Relaxed crystal structures

NdCuAl3 (I4mm), relaxed in r2SCAN:
{"group": "I4mm", "cell": {"a": 4.216, "c": 10.615}, "sites": [["Nd", "2a", 0, 0, 0], ["Cu", "2a", 0, 0, 0.3676], ["Al", "2a", 0, 0, 0.5922], ["Al", "4b", 0, 0.5, 0.2507]]}

Nd6Cu2Al10H (P-6), no spin, relaxed in r2SCAN:
{"group": "P-6", "cell": {"a": 7.235, "c": 8.745}, "sites": [["Nd", "3j", 0.6004, 0.003, 0], ["Nd", "3k", 0.5977, 0.0014, 0.5], ["Al", "6l", 0.2305, 0, 0.2504], ["Cu", "1a", 0, 0, 0], ["Cu", "1b", 0, 0, 0.5], ["Al", "2h", "1/3", "2/3", 0.2539], ["Al", "2i", "2/3", "1/3", 0.2496], ["H", "1c", "1/3", "2/3", 0]]}

Nd3CuAl5 (P-62m), no spin, relaxed in r2SCAN:
{"group": "P-62m", "cell": {"a": 7.167, "c": 4.441}, "sites": [["Nd", "3f", 0.5948, 0, 0], ["Al", "3g", 0.2313, 0, 0.5], ["Cu", "1a", 0, 0, 0], ["Al", "2d", "1/3", "2/3", 0.5]]}

Nd3CuAl5 (P-62m), relaxed in r2SCAN:
{"group": "P-62m", "cell": {"a": 7.861, "c": 3.797}, "sites": [["Nd", "3f", 0.6667, 0, 0], ["Al", "3g", 0.3237, 0, 0.5], ["Cu", "1b", 0, 0, 0.5], ["Al", "2d", "1/3", "2/3", 0.5]]}

Nd3CuAl5 (Amm2), no spin, relaxed in r2SCAN:
{"group": "Amm2", "cell": {"a": 3.789, "b": 4.542, "c": 23.575}, "sites": [["Nd", "2a", 0, 0, 0], ["Nd", "2a", 0, 0, 0.3299], ["Nd", "2a", 0, 0, 0.6626], ["Cu", "2b", 0.5, 0, 0.1076], ["Al", "2b", 0.5, 0, 0.2154], ["Al", "2b", 0.5, 0, 0.4429], ["Al", "2b", 0.5, 0, 0.556], ["Al", "2b", 0.5, 0, 0.7742], ["Al", "2b", 0.5, 0, 0.8866]]}

Nd3CuAl5 (P2/m), no spin, relaxed in r2SCAN:
{"group": "P2/m", "cell": {"a": 9.067, "b": 3.805, "c": 11.999, "beta": 100.84}, "sites": [["Nd", "1a", 0, 0, 0], ["Nd", "1d", 0.5, 0, 0], ["Nd", "2m", 0.3328, 0, 0.3305], ["Nd", "2m", 0.8324, 0, 0.3296], ["Cu", "2n", 0.2777, 0.5, 0.1099], ["Al", "2n", 0.7765, 0.5, 0.105], ["Al", "2n", 0.061, 0.5, 0.2178], ["Al", "2n", 0.5481, 0.5, 0.2179], ["Al", "2n", 0.1105, 0.5, 0.4432], ["Al", "2n", 0.6113, 0.5, 0.4434]]}

Nd3CuAl5 (P2/m), relaxed in r2SCAN:
{"group": "P2/m", "cell": {"a": 9.067, "b": 3.807, "c": 11.995, "beta": 100.89}, "sites": [["Nd", "1a", 0, 0, 0], ["Nd", "1d", 0.5, 0, 0], ["Nd", "2m", 0.3326, 0, 0.3304], ["Nd", "2m", 0.8323, 0, 0.3296], ["Cu", "2n", 0.2774, 0.5, 0.1099], ["Al", "2n", 0.7763, 0.5, 0.1052], ["Al", "2n", 0.0609, 0.5, 0.218], ["Al", "2n", 0.5481, 0.5, 0.2179], ["Al", "2n", 0.1105, 0.5, 0.4434], ["Al", "2n", 0.6111, 0.5, 0.4435]]}

Nd3CuAl5 (P-6), no spin, relaxed in r2SCAN:
{"group": "P-6", "cell": {"a": 7.321, "c": 4.28}, "sites": [["Nd", "3j", 0.5919, 0.0091, 0], ["Al", "3k", 0.2453, 0.0055, 0.5], ["Al", "1a", 0, 0, 0], ["Al", "1d", "1/3", "2/3", 0.5], ["Cu", "1f", "2/3", "1/3", 0.5]]}

Nd3CuAl5 (Pmma), relaxed in r2SCAN:
{"group": "Pmma", "cell": {"a": 13.605, "b": 3.799, "c": 7.864}, "sites": [["Nd", "2e", 0.25, 0, 0.7508], ["Nd", "4i", 0.583, 0, 0.7521], ["Cu", "2f", 0.25, 0.5, 0.0823], ["Al", "2f", 0.25, 0.5, 0.406], ["Al", "4j", 0.5877, 0.5, 0.0777], ["Al", "4j", 0.5838, 0.5, 0.4159]]}

Nd3CuAl5 (P-3m1), relaxed in r2SCAN:
{"group": "P-3m1", "cell": {"a": 5.648, "c": 13.551}, "sites": [["Nd", "2c", 0, 0, 0.3782], ["Nd", "2d", "1/3", "2/3", 0.0441], ["Nd", "2d", "1/3", "2/3", 0.2922], ["Cu", "2d", "1/3", "2/3", 0.6643], ["Al", "1a", 0, 0, 0], ["Al", "3f", 0.5, 0, 0.5], ["Al", "6i", 0.8305, 0.1695, 0.1717]]}

Nd3CuAl5 (Imma), relaxed in r2SCAN:
{"group": "Imma", "cell": {"a": 5.646, "b": 16.686, "c": 7.95}, "sites": [["Nd", "4e", 0, 0.25, 0.3759], ["Nd", "8h", 0, 0.0835, 0.6214], ["Cu", "4a", 0, 0, 0], ["Al", "8h", 0, 0.1618, 0.0014], ["Al", "8g", 0.25, 0.0794, 0.25], ["Al", "4d", 0.25, 0.25, 0.75]]}
